Relaxed structures from a DFT study of these cases:
- an N dangling bond (backed by two Si) with added H near the interface of nitrided SiO2 on Si(001)
- an N dangling bond (backed by two Si) near the interface of nitrided SiO2 on Si(001)

They can include metastable forms and reference structures, such as a clean host or a free molecule. Learned potentials proposed many of the starting structures, and made any amorphous part.

A periodic cell (H6N9O79Si169, charge +1), relaxed in r2SCAN:
263
Lattice="12.1738 0 0 0 12.1738 0 0.1774 0.0424 29.7856" pbc="T T T"
O 0.753 5.762 0.141
O 4.866 9.845 0.18
O 7.223 2.581 0.325
Si 10.701 11.727 0.327
Si 1.618 0.281 0.359
Si 4.038 5.38 0.547
Si 8.771 3.046 0.551
O 1.298 3.402 0.644
Si 10.777 7.88 0.588
Si 6.364 10.366 0.602
Si 5.785 1.909 0.661
Si 8.493 6.997 0.721
Si 3.415 9.275 0.713
Si 0.083 6.34 1.56
Si 9.802 1.262 1.746
Si 1.419 2.206 1.752
Si 10.945 9.876 1.811
Si 4.862 3.667 1.909
Si 8.616 4.965 1.89
Si 3.76 7.286 1.879
Si 7.354 8.643 1.908
Si 6.107 0.034 2.013
Si 2.422 10.934 1.971
Si 11.652 1.841 3.107
Si 10.564 5.441 3.091
Si 1.842 6.757 3.127
Si 8.033 0.616 3.218
Si 6.746 4.321 3.198
Si 5.56 7.92 3.241
Si 9.169 9.286 3.246
Si 0.596 10.306 3.245
Si 3.089 2.969 3.254
Si 4.244 11.637 3.302
Si 0.039 0.028 4.544
Si 7.382 2.476 4.545
Si 11.061 3.651 4.53
Si 2.435 4.885 4.495
Si 9.861 7.324 4.455
Si 6.153 6.105 4.606
Si 1.256 8.507 4.593
Si 4.904 9.756 4.581
Si 3.703 1.247 4.697
Si 8.583 11.027 4.669
Si 9.215 3.079 5.895
Si 0.667 4.279 5.919
Si 4.276 5.489 5.886
Si 8.029 6.722 5.874
Si 11.605 7.92 5.925
Si 3.088 9.136 5.934
Si 6.728 10.381 5.947
Si 1.842 0.621 5.962
Si 5.579 1.857 5.956
Si 10.433 11.612 5.968
Si 6.144 0.023 7.32
Si 9.808 1.269 7.298
Si 1.265 2.47 7.305
Si 4.919 3.69 7.285
Si 8.605 4.907 7.272
Si 0.051 6.103 7.289
Si 3.696 7.302 7.288
Si 7.38 8.533 7.266
Si 11.023 9.752 7.299
Si 2.476 10.958 7.299
Si 7.987 0.629 8.647
Si 6.756 4.313 8.628
Si 5.541 7.916 8.625
Si 9.186 9.149 8.646
Si 11.622 1.87 8.666
Si 3.097 3.072 8.655
Si 10.411 5.517 8.656
Si 1.874 6.708 8.658
Si 0.672 10.338 8.668
Si 4.304 11.58 8.651
Si 0.064 0.014 9.991
Si 3.687 1.233 9.999
Si 7.369 2.468 9.973
Si 11.032 3.705 10.015
Si 2.51 4.903 10.035
Si 6.154 6.123 10.028
Si 9.791 7.335 10.031
Si 1.264 8.516 10.046
Si 4.905 9.736 9.998
Si 8.58 10.97 10.008
Si 5.532 1.856 11.306
Si 9.194 3.096 11.33
Si 6.734 10.347 11.34
Si 10.425 11.57 11.344
Si 1.875 0.607 11.372
Si 0.686 4.289 11.389
Si 4.331 5.545 11.412
Si 7.974 6.722 11.406
Si 11.603 7.933 11.415
Si 3.088 9.129 11.401
Si 9.84 1.262 12.63
Si 6.084 12.185 12.642
Si 1.312 2.445 12.721
Si 4.989 3.678 12.685
Si 8.589 4.874 12.751
Si 12.22 6.095 12.762
Si 3.715 7.361 12.834
Si 7.343 8.556 12.753
Si 11 9.779 12.77
Si 2.426 10.943 12.757
Si 7.961 0.664 13.861
Si 11.651 1.818 14.05
Si 3.192 3.056 14.024
Si 4.272 11.561 14.047
Si 6.774 4.253 14.121
Si 10.418 5.421 14.134
Si 9.159 9.185 14.109
Si 1.831 6.737 14.154
Si 5.568 7.983 14.208
Si 0.614 10.358 14.202
Si 8.528 11.136 15.315
Si 3.76 1.231 15.389
Si 7.412 2.363 15.368
Si 2.527 4.843 15.368
Si 9.792 7.292 15.382
Si 12.188 0.053 15.538
Si 11.044 3.571 15.496
Si 6.17 6.052 15.501
Si 1.181 8.526 15.603
Si 4.965 9.889 15.563
Si 5.758 1.29 16.636
Si 1.868 0.918 16.747
Si 9.369 2.415 16.686
Si 0.885 3.871 16.718
Si 4.173 5.821 16.736
Si 7.934 6.978 16.738
Si 6.621 11.23 16.713
Si 10.116 12.178 16.706
Si 3.187 8.895 16.816
Si 11.38 8.074 16.895
H 10.793 9.442 16.935
O 3.711 7.36 17.02
O 7.252 8.493 17.021
O 1.393 2.407 17.282
H 5.581 1.86 17.998
O 0.732 4.896 17.97
O 2.336 12.149 18.006
O 9.021 3.219 18.114
O 4.229 5.166 18.229
N 9.962 11.34 18.247
O 0.415 10.481 18.379
N 7.188 10.805 18.368
Si 7.04 9.101 18.531
N 3.007 9.488 18.453
Si 1.953 10.797 18.827
Si 8.413 6.686 19.035
O 5.564 8.727 19.032
Si 8.48 11.665 19.115
Si 11.203 10.583 19.217
O 8.198 1.094 19.291
Si 11.196 7.468 19.253
O 8.135 8.28 19.423
Si 8.383 2.696 19.519
O 7.144 5.837 19.545
Si 0.843 5.224 19.551
Si 4.069 8.741 19.625
Si 3.809 5.591 19.748
N 9.953 6.207 19.679
O 0.434 6.793 19.732
O 6.906 3.285 19.889
O 3.708 7.194 19.952
O 2.343 4.976 20.089
N 10.973 9.021 20.056
O 11.882 4.341 20.292
O 1.96 11.034 20.421
O 11.343 11.712 20.392
Si 6.548 4.729 20.552
O 8.777 11.148 20.624
Si 10.366 4.796 20.708
O 4.95 4.924 20.687
N 9.393 3.3 20.803
O 4.041 9.629 20.982
Si 10.106 11.68 21.442
Si 2.912 10.592 21.652
Si 10.747 9.014 21.797
O 7.342 4.994 21.942
O 9.803 0.898 22.101
O 10.488 5.344 22.248
Si 9.305 2.405 22.322
O 9.44 8.182 22.253
O 3.497 11.954 22.286
O 10.495 10.492 22.44
O 12.056 8.465 22.58
O 2.176 9.722 22.783
H 0.571 0.371 23.002
O 7.84 2.255 23.044
O 5.849 0.516 23.093
O 10.373 3.016 23.352
Si 7.047 5.649 23.39
Si 10.993 4.491 23.537
O 5.45 5.525 23.478
O 7.429 7.217 23.538
Si 4.305 0.334 23.554
O 0.426 4.442 23.605
Si 0.96 9.093 23.617
Si 8.74 8.164 23.725
Si 6.989 1.236 23.994
O 2.898 5.241 24.015
O 3.86 1.79 24.151
O 8.388 9.65 24.301
O 7.795 4.787 24.541
O 7.929 0.083 24.579
Si 4.372 5.432 24.646
O 1.452 7.884 24.574
O 0.365 10.215 24.604
Si 1.57 4.639 24.716
H 9.647 7.527 24.674
O 4.147 11.415 24.743
O 10.381 5.047 24.924
Si 8.736 10.994 25.15
O 10.292 11.442 25.094
O 6.19 1.96 25.251
Si 4.632 2.465 25.436
O 1.874 3.291 25.55
O 4.663 4.087 25.506
O 4.517 6.792 25.512
Si 8.981 4.646 25.64
Si 11.666 10.913 25.746
O 1.085 5.646 25.866
Si 0.903 7.223 25.945
O 5.356 9.396 25.883
Si 4.354 10.659 26.136
O 9.057 3.144 26.249
O 11.508 7.468 26.21
Si 5.265 7.871 26.461
O 0.364 12.053 26.489
O 2.975 10.012 26.715
O 8.358 10.757 26.707
O 6.745 7.372 26.8
N 3.773 2.043 26.898
O 8.716 5.649 26.861
O 11.253 9.904 26.941
Si 2.29 2.931 27.071
O 1.702 7.775 27.226
O 9.223 8.197 27.27
Si 10.821 8.412 27.319
O 4.858 11.743 27.253
O 10.802 1.491 27.488
Si 8.15 7.012 27.483
Si 9.397 2.267 27.572
H 7.271 1.336 27.665
O 1.161 2.021 27.75
Si 2.866 8.741 27.724
Si 12.25 0.846 27.753
N 8.229 1.053 27.834
O 4.302 7.97 27.768
Si 4.21 0.843 28.039
O 2.343 4.244 28.051
Si 8.437 11.555 28.111
O 9.537 3.309 28.832
O 11.36 8.079 28.798
O 9.849 11.347 28.909
O 2.952 0.403 28.973
O 5.34 1.478 29.015
O 7.292 10.86 29.026
O 7.931 6.793 29.061
H 5.132 5.626 29.181
O 2.556 9.186 29.238
N 0.215 0.106 29.347
Si 2.095 4.694 29.601

A periodic cell (H6N9O79Si169, charge -1), relaxed in r2SCAN:
263
Lattice="12.1738 0 0 0 12.1738 0 0.1774 0.0424 29.7856" pbc="T T T"
O 0.74 5.777 0.133
O 4.859 9.856 0.187
O 7.211 2.605 0.325
Si 10.683 11.722 0.341
Si 1.598 0.301 0.389
Si 8.761 3.056 0.567
Si 4.026 5.389 0.56
Si 10.752 7.893 0.639
Si 6.36 10.374 0.61
Si 5.779 1.92 0.676
O 1.269 3.43 0.676
Si 3.408 9.295 0.731
Si 8.476 6.991 0.757
Si 0.074 6.346 1.562
Si 9.786 1.265 1.742
Si 1.4 2.218 1.768
Si 10.93 9.891 1.838
Si 4.849 3.671 1.91
Si 8.612 4.964 1.909
Si 3.752 7.302 1.877
Si 7.343 8.656 1.913
Si 6.105 0.043 2.009
Si 2.414 10.95 1.983
Si 11.634 1.849 3.114
Si 10.563 5.447 3.101
Si 1.837 6.764 3.127
Si 8.023 0.627 3.226
Si 6.732 4.33 3.208
Si 5.55 7.931 3.247
Si 3.076 2.979 3.261
Si 9.154 9.297 3.263
Si 0.591 10.316 3.261
Si 4.24 11.654 3.307
Si 0.035 0.038 4.543
Si 7.375 2.484 4.543
Si 11.054 3.658 4.533
Si 2.429 4.895 4.491
Si 9.856 7.338 4.45
Si 6.145 6.119 4.603
Si 1.251 8.515 4.59
Si 4.896 9.773 4.575
Si 3.702 1.258 4.697
Si 8.574 11.043 4.671
Si 9.205 3.092 5.896
Si 0.663 4.288 5.919
Si 4.268 5.503 5.884
Si 8.024 6.735 5.869
Si 11.602 7.928 5.922
Si 3.085 9.148 5.931
Si 6.72 10.397 5.945
Si 1.838 0.634 5.962
Si 5.572 1.875 5.96
Si 10.429 11.625 5.968
Si 6.141 0.039 7.314
Si 9.806 1.282 7.29
Si 1.265 2.483 7.299
Si 4.914 3.709 7.281
Si 8.6 4.923 7.262
Si 0.047 6.114 7.28
Si 3.694 7.317 7.279
Si 7.379 8.551 7.251
Si 11.024 9.763 7.288
Si 2.474 10.97 7.291
Si 7.988 0.644 8.639
Si 6.752 4.334 8.619
Si 10.407 5.529 8.645
Si 1.872 6.723 8.648
Si 5.544 7.936 8.61
Si 9.187 9.162 8.632
Si 4.302 11.596 8.644
Si 11.62 1.883 8.659
Si 3.094 3.089 8.653
Si 0.671 10.35 8.66
Si 0.064 0.026 9.978
Si 3.69 1.249 9.99
Si 7.371 2.49 9.955
Si 11.031 3.721 10.001
Si 2.507 4.924 10.029
Si 6.161 6.152 10.011
Si 9.791 7.348 10.016
Si 1.265 8.527 10.037
Si 4.91 9.752 9.985
Si 8.587 10.982 9.991
Si 5.54 1.871 11.291
Si 9.192 3.119 11.315
Si 6.746 10.358 11.323
Si 10.427 11.583 11.332
Si 1.876 0.619 11.357
Si 0.674 4.313 11.379
Si 4.34 5.578 11.387
Si 7.979 6.741 11.397
Si 11.6 7.946 11.401
Si 3.095 9.142 11.387
Si 6.103 0.023 12.621
Si 9.832 1.281 12.602
Si 5.012 3.717 12.646
Si 1.312 2.465 12.693
Si 8.601 4.897 12.746
Si 7.352 8.572 12.745
Si 2.436 10.955 12.739
Si 12.209 6.117 12.764
Si 3.722 7.379 12.825
Si 11.003 9.79 12.757
Si 7.971 0.676 13.857
Si 11.636 1.845 14.007
Si 3.206 3.106 13.954
Si 4.296 11.566 14.014
Si 6.79 4.261 14.104
Si 1.832 6.755 14.135
Si 9.166 9.209 14.106
Si 10.405 5.466 14.153
Si 5.583 7.997 14.197
Si 0.623 10.363 14.178
Si 3.801 1.286 15.28
Si 2.528 4.856 15.339
Si 8.546 11.156 15.319
Si 7.423 2.372 15.367
Si 9.766 7.342 15.426
Si 12.179 0.075 15.47
Si 11.045 3.587 15.476
Si 6.185 6.054 15.485
Si 1.201 8.537 15.593
Si 4.976 9.9 15.552
Si 1.897 0.948 16.569
Si 5.754 1.291 16.609
Si 9.388 2.421 16.675
Si 0.891 3.869 16.681
Si 4.188 5.807 16.697
Si 6.639 11.229 16.712
Si 10.149 12.187 16.708
Si 7.893 7.004 16.78
Si 3.211 8.885 16.802
Si 11.405 8.106 16.903
O 3.748 7.35 16.978
H 10.87 9.495 16.954
O 7.088 8.446 17.124
O 1.414 2.397 17.212
O 2.481 12.068 17.651
O 0.72 4.872 17.95
H 5.55 1.867 17.964
O 9.057 3.225 18.11
O 4.241 5.122 18.178
N 10.026 11.353 18.255
N 3.026 9.474 18.41
N 7.228 10.811 18.36
O 0.53 10.602 18.453
Si 6.987 9.124 18.623
Si 2.128 10.919 18.748
Si 8.427 6.718 19.067
Si 8.526 11.662 19.107
Si 11.302 10.639 19.245
O 8.237 1.096 19.284
Si 11.231 7.504 19.268
O 5.554 8.862 19.275
Si 8.407 2.7 19.507
Si 0.85 5.213 19.527
O 8.141 8.309 19.454
O 7.17 5.862 19.601
Si 3.816 5.565 19.694
N 9.973 6.238 19.696
O 0.458 6.785 19.713
Si 3.981 8.758 19.685
O 6.926 3.292 19.854
O 3.717 7.157 19.852
O 2.351 4.941 20.044
N 11.059 9.059 20.077
O 2.477 11.474 20.172
O 11.886 4.346 20.288
O 11.355 11.777 20.415
Si 6.548 4.717 20.548
O 4.949 4.901 20.65
O 8.797 11.151 20.625
Si 10.375 4.809 20.712
N 9.396 3.308 20.809
O 3.667 9.505 21.05
Si 10.114 11.685 21.451
H 1.081 10.584 21.648
Si 2.572 10.619 21.701
Si 10.891 9.046 21.837
O 7.298 4.934 21.97
O 9.811 0.902 22.123
Si 9.275 2.4 22.325
O 10.498 5.339 22.259
O 9.591 8.18 22.289
O 3.272 11.948 22.427
O 10.541 10.518 22.454
O 12.203 8.51 22.606
O 7.796 2.214 23.009
O 5.756 0.502 23.062
O 2.474 9.628 23.15
O 10.319 3.023 23.376
Si 7.036 5.651 23.395
O 5.435 5.599 23.508
O 7.511 7.196 23.481
Si 4.21 0.312 23.568
Si 10.968 4.487 23.559
O 0.4 4.421 23.659
Si 8.818 8.145 23.719
Si 1.097 9.095 23.712
Si 6.925 1.19 23.948
O 2.87 5.243 24.061
O 3.819 1.798 24.165
O 8.432 9.623 24.301
O 7.88 0.034 24.516
O 7.757 4.784 24.563
O 0.355 10.234 24.607
Si 4.355 5.433 24.672
H 9.674 7.507 24.713
O 1.355 7.836 24.707
Si 1.549 4.629 24.766
O 4.188 11.475 24.84
O 10.344 5.054 24.935
Si 8.726 10.991 25.132
O 10.276 11.474 25.099
O 6.172 1.926 25.229
Si 4.619 2.444 25.432
O 4.672 4.07 25.494
O 1.875 3.27 25.572
O 4.476 6.766 25.578
Si 8.948 4.648 25.657
Si 11.644 10.9 25.742
O 1.052 5.59 25.95
O 5.328 9.376 25.937
Si 0.838 7.166 26.059
Si 4.326 10.643 26.18
O 9.037 3.149 26.267
O 11.441 7.36 26.354
Si 5.22 7.856 26.513
O 0.328 12.031 26.521
O 2.935 9.978 26.727
O 8.341 10.775 26.693
N 3.777 2.026 26.912
O 8.685 5.653 26.876
O 6.697 7.347 26.855
O 11.201 9.863 26.898
Si 2.293 2.907 27.092
O 1.649 7.739 27.329
O 9.163 8.203 27.327
O 4.821 11.692 27.341
Si 10.763 8.404 27.368
O 10.793 1.506 27.499
Si 8.109 6.999 27.526
Si 9.385 2.273 27.591
H 7.261 1.341 27.72
Si 12.23 0.838 27.774
O 1.152 2.005 27.758
O 4.255 7.957 27.819
Si 2.82 8.73 27.763
N 8.223 1.054 27.854
Si 4.203 0.835 28.07
O 2.349 4.217 28.078
Si 8.432 11.551 28.109
O 9.526 3.32 28.844
O 11.315 8.162 28.855
O 9.85 11.339 28.899
O 2.938 0.437 29.011
O 5.341 1.482 29.027
O 7.294 10.851 29.028
O 7.909 6.757 29.101
H 5.113 5.623 29.186
O 2.532 9.222 29.267
N 0.198 0.109 29.367
Si 2.084 4.7 29.617

A periodic cell (H6N9O79Si169, charge +1), relaxed in r2SCAN:
263
Lattice="12.1738 0 0 0 12.1738 0 0.1774 0.0424 29.7856" pbc="T T T"
O 0.749 5.755 0.134
O 4.866 9.845 0.149
O 7.22 2.587 0.284
Si 1.627 0.291 0.392
Si 10.698 11.716 0.35
Si 4.043 5.381 0.55
Si 8.767 3.042 0.56
O 1.312 3.385 0.611
Si 10.764 7.861 0.619
Si 6.367 10.356 0.603
Si 5.79 1.909 0.665
Si 8.479 6.991 0.732
Si 3.428 9.276 0.73
Si 0.079 6.323 1.568
Si 9.79 1.255 1.74
Si 1.419 2.214 1.755
Si 10.95 9.866 1.813
Si 4.86 3.66 1.899
Si 8.61 4.958 1.883
Si 3.763 7.286 1.876
Si 7.349 8.641 1.907
Si 6.113 0.03 1.995
Si 2.43 10.93 1.974
Si 11.647 1.841 3.101
Si 10.559 5.432 3.092
Si 1.844 6.752 3.125
Si 8.028 0.61 3.223
Si 6.741 4.318 3.199
Si 5.559 7.915 3.247
Si 9.168 9.281 3.248
Si 0.601 10.3 3.25
Si 3.087 2.973 3.254
Si 4.252 11.641 3.301
Si 9.86 7.323 4.447
Si 0.041 0.026 4.531
Si 7.381 2.471 4.536
Si 11.056 3.644 4.526
Si 2.436 4.883 4.49
Si 6.152 6.101 4.602
Si 1.257 8.503 4.589
Si 4.903 9.758 4.573
Si 3.707 1.245 4.689
Si 8.583 11.024 4.664
Si 9.209 3.075 5.894
Si 0.665 4.275 5.913
Si 4.275 5.487 5.885
Si 8.03 6.719 5.87
Si 11.605 7.915 5.92
Si 3.091 9.133 5.93
Si 6.728 10.376 5.944
Si 1.843 0.619 5.954
Si 5.578 1.859 5.952
Si 10.435 11.611 5.962
Si 6.145 0.021 7.309
Si 9.808 1.265 7.289
Si 1.265 2.467 7.293
Si 4.921 3.689 7.279
Si 8.605 4.906 7.264
Si 0.05 6.099 7.279
Si 3.697 7.301 7.279
Si 7.379 8.53 7.257
Si 11.024 9.751 7.287
Si 2.476 10.956 7.288
Si 7.987 0.626 8.64
Si 3.097 3.068 8.646
Si 6.756 4.312 8.624
Si 10.412 5.513 8.649
Si 1.874 6.706 8.649
Si 5.542 7.913 8.62
Si 9.188 9.149 8.637
Si 4.304 11.578 8.642
Si 11.623 1.868 8.657
Si 0.673 10.336 8.659
Si 3.688 1.231 9.989
Si 7.372 2.467 9.963
Si 11.034 3.703 10.005
Si 2.511 4.9 10.024
Si 6.155 6.122 10.022
Si 9.793 7.333 10.019
Si 1.265 8.513 10.035
Si 4.907 9.734 9.987
Si 8.582 10.968 9.999
Si 0.065 12.186 9.98
Si 5.532 1.854 11.297
Si 9.197 3.094 11.321
Si 6.736 10.345 11.332
Si 10.427 11.569 11.335
Si 1.875 0.604 11.363
Si 0.687 4.286 11.379
Si 4.33 5.542 11.403
Si 7.977 6.72 11.397
Si 11.605 7.931 11.404
Si 3.091 9.126 11.391
Si 9.843 1.261 12.62
Si 6.087 12.184 12.632
Si 1.316 2.444 12.712
Si 4.989 3.676 12.678
Si 8.592 4.873 12.743
Si 7.346 8.553 12.745
Si 2.428 10.94 12.746
Si 12.223 6.093 12.752
Si 3.715 7.358 12.826
Si 11.002 9.778 12.76
Si 7.964 0.662 13.851
Si 11.653 1.817 14.039
Si 3.191 3.057 14.017
Si 4.273 11.561 14.036
Si 6.775 4.251 14.108
Si 10.424 5.417 14.121
Si 1.832 6.733 14.143
Si 9.165 9.183 14.099
Si 5.572 7.978 14.194
Si 0.617 10.358 14.193
Si 8.531 11.133 15.304
Si 3.76 1.232 15.38
Si 7.413 2.362 15.358
Si 2.525 4.843 15.368
Si 9.796 7.287 15.373
Si 12.194 0.054 15.528
Si 11.05 3.571 15.488
Si 6.166 6.045 15.493
Si 4.966 9.885 15.546
Si 1.187 8.524 15.594
Si 5.759 1.287 16.624
Si 1.87 0.926 16.738
Si 9.371 2.416 16.665
Si 0.882 3.873 16.712
Si 4.174 5.819 16.725
Si 7.937 6.969 16.715
Si 6.621 11.229 16.691
Si 10.118 12.182 16.687
Si 3.196 8.889 16.794
Si 11.385 8.069 16.884
O 3.717 7.358 17.042
O 7.267 8.49 17.007
H 10.794 9.435 16.962
O 1.395 2.41 17.289
H 5.586 1.843 17.994
O 0.721 4.893 17.977
O 2.336 12.159 18.01
O 9.028 3.217 18.106
O 4.232 5.162 18.226
N 9.967 11.348 18.246
N 3.022 9.49 18.444
O 0.425 10.474 18.384
N 7.187 10.803 18.36
Si 7.056 9.098 18.509
Si 1.967 10.796 18.804
Si 8.415 6.684 19.011
O 5.585 8.708 19.025
Si 8.476 11.665 19.093
Si 11.2 7.46 19.236
Si 11.207 10.589 19.2
O 8.198 1.092 19.301
O 8.154 8.282 19.407
Si 8.38 2.697 19.498
Si 0.842 5.22 19.551
O 7.147 5.851 19.555
Si 4.087 8.725 19.59
Si 3.81 5.586 19.736
N 9.953 6.205 19.676
O 0.431 6.79 19.754
O 6.904 3.288 19.875
O 3.709 7.191 19.957
O 2.343 4.976 20.095
N 10.986 9.023 20.06
O 11.884 4.341 20.311
O 1.973 11.026 20.413
O 11.352 11.71 20.392
Si 6.545 4.729 20.537
O 8.769 11.151 20.615
Si 10.362 4.798 20.7
O 4.949 4.923 20.686
N 9.386 3.3 20.796
O 4.072 9.612 20.967
Si 10.092 11.693 21.412
Si 2.955 10.582 21.603
Si 10.701 9.036 21.77
O 7.338 4.973 21.938
O 9.834 0.905 22.104
O 9.409 8.2 22.236
Si 9.284 2.403 22.301
O 10.476 5.344 22.251
O 3.485 11.937 22.299
O 10.493 10.514 22.429
O 11.984 8.507 22.664
O 2.192 9.705 22.756
O 7.806 2.209 23.001
O 5.86 0.389 23.183
O 10.328 3.015 23.361
Si 7.045 5.624 23.382
Si 10.965 4.484 23.538
O 5.446 5.529 23.465
O 7.436 7.19 23.549
Si 4.296 0.298 23.579
O 0.403 4.413 23.605
Si 1.006 9.032 23.559
Si 8.725 8.16 23.714
Si 7.001 1.209 24.006
O 2.89 5.231 23.982
O 3.877 1.769 24.144
O 8.343 9.646 24.284
O 7.782 4.752 24.533
O 8.009 0.11 24.592
Si 4.364 5.426 24.625
O 1.417 7.939 24.638
O 0.61 10.409 24.622
Si 1.572 4.61 24.689
H 9.671 7.562 24.652
O 3.971 11.389 24.758
O 10.362 5.044 24.927
H 1.469 10.822 24.85
O 10.34 11.315 25.015
Si 8.736 10.967 25.138
O 6.196 1.951 25.243
Si 4.639 2.459 25.438
O 1.89 3.273 25.53
O 4.658 4.08 25.48
O 4.49 6.79 25.491
Si 8.961 4.63 25.644
O 1.11 5.627 25.837
Si 11.637 10.936 25.838
O 5.308 9.399 25.854
Si 0.888 7.182 25.99
Si 4.303 10.645 26.15
O 11.489 7.382 26.231
O 9.046 3.134 26.256
Si 5.243 7.869 26.442
O 0.361 12.06 26.519
O 2.913 9.984 26.703
O 8.431 10.758 26.702
O 8.679 5.649 26.847
O 6.729 7.391 26.772
N 3.775 2.042 26.892
O 11.34 9.799 26.891
Si 2.299 2.945 27.07
O 9.21 8.19 27.228
O 4.821 11.734 27.237
O 1.684 7.746 27.255
Si 10.805 8.338 27.336
O 10.79 1.47 27.446
Si 8.124 7.013 27.479
Si 9.387 2.26 27.587
O 1.149 2.042 27.722
O 4.286 7.971 27.748
Si 12.24 0.878 27.807
Si 2.846 8.723 27.751
N 8.234 1.034 27.856
H 7.267 1.336 27.862
O 2.345 4.261 28.032
Si 4.205 0.847 28.052
Si 8.46 11.539 28.13
O 9.552 3.298 28.834
O 11.336 8.051 28.808
O 9.895 11.313 28.876
O 2.935 0.422 28.962
O 5.359 1.462 28.999
O 7.308 10.828 29.01
O 7.921 6.816 29.051
H 5.121 5.624 29.167
O 2.553 9.188 29.249
N 0.213 0.123 29.36
Si 2.103 4.698 29.603
